Relaxed surfaces of Sc2S3 (Fddd)

Miller indices refer to the conventional cell with roughly a = 10.4 Å, b = 7.4 Å, c = 22.1 Å. A slab's termination, or an adsorbate's site, needn't be the most stable one. Unless it was free, the lattice is the bulk crystal's, which may come from another functional.

A (100) slab with CO added as an adsorbate (COS24Sc16), relaxed in r2SCAN with the first 20 atoms held:
42
Lattice="7.4136 0 0 -3.7068 11.0601 0 0 0 22.814" pbc="T T F"
S 2.634 1.042 5.922
S 2.926 4.488 5.922
S -1.074 8.289 6.237
S 2.927 8.301 6.237
S 6.584 1.035 6.272
S -1.024 4.495 6.272
Sc 4.523 2.663 6.438
Sc 1.038 2.867 6.438
Sc 4.585 6.444 6.35
Sc -2.732 10.146 6.35
Sc -0.907 8.336 8.732
Sc 2.76 8.254 8.732
S 4.681 6.488 8.819
S -2.827 10.102 8.819
Sc 6.493 0.91 8.855
S 0.865 2.776 8.912
S 4.696 2.754 8.912
Sc -0.933 4.62 8.855
S 0.868 6.496 8.898
S 0.986 10.094 8.898
S 6.429 0.964 11.42
S -0.864 4.56 11.415
S -0.869 8.286 11.401
S 2.71 8.308 11.402
S 2.834 0.964 11.493
S 2.732 4.572 11.492
Sc 0.929 6.438 11.454
Sc 0.908 10.163 11.462
Sc 0.913 2.716 11.582
Sc 4.648 2.8 11.583
Sc -1.044 8.187 13.87
Sc 2.88 8.394 13.871
Sc 2.717 0.922 14.008
Sc 2.83 4.626 13.957
S 1.016 6.564 14.042
S 1.069 2.787 14.091
S 4.498 2.786 14.08
S 0.826 10.015 14.05
S 4.482 6.575 14.404
S -2.646 10.013 14.391
C 3.123 0.912 16.413
O 3.354 0.92 17.513

A (100) slab with CO added as an adsorbate (COS24Sc16), relaxed in r2SCAN with the first 20 atoms held:
42
Lattice="7.4136 0 0 -3.7068 11.0601 0 0 0 22.814" pbc="T T F"
S 2.634 1.042 5.922
S 2.926 4.488 5.922
S -1.074 8.289 6.237
S 2.927 8.301 6.237
S 6.584 1.035 6.272
S -1.024 4.495 6.272
Sc 4.523 2.663 6.438
Sc 1.038 2.867 6.438
Sc 4.585 6.444 6.35
Sc -2.732 10.146 6.35
Sc -0.907 8.336 8.732
Sc 2.76 8.254 8.732
S 4.681 6.488 8.819
S -2.827 10.102 8.819
Sc 6.493 0.91 8.855
S 0.865 2.776 8.912
S 4.696 2.754 8.912
Sc -0.933 4.62 8.855
S 0.868 6.496 8.898
S 0.986 10.094 8.898
S 6.424 0.969 11.415
S -0.868 4.565 11.418
S -0.86 8.284 11.398
S 2.72 8.304 11.399
S 2.827 0.958 11.488
S 2.729 4.569 11.524
Sc 0.94 6.432 11.461
Sc 0.923 10.151 11.455
Sc 0.909 2.725 11.58
Sc 4.647 2.814 11.587
Sc -1.034 8.19 13.867
Sc 2.894 8.396 13.868
Sc 2.725 0.9 13.953
Sc 2.819 4.597 14.021
S 1.022 6.572 14.048
S 0.832 10.024 14.04
S 1.058 2.743 14.075
S 4.482 2.743 14.089
S 4.495 6.571 14.371
S -2.633 10.012 14.406
O 2.611 4.596 16.513
C 2.527 4.6 17.639
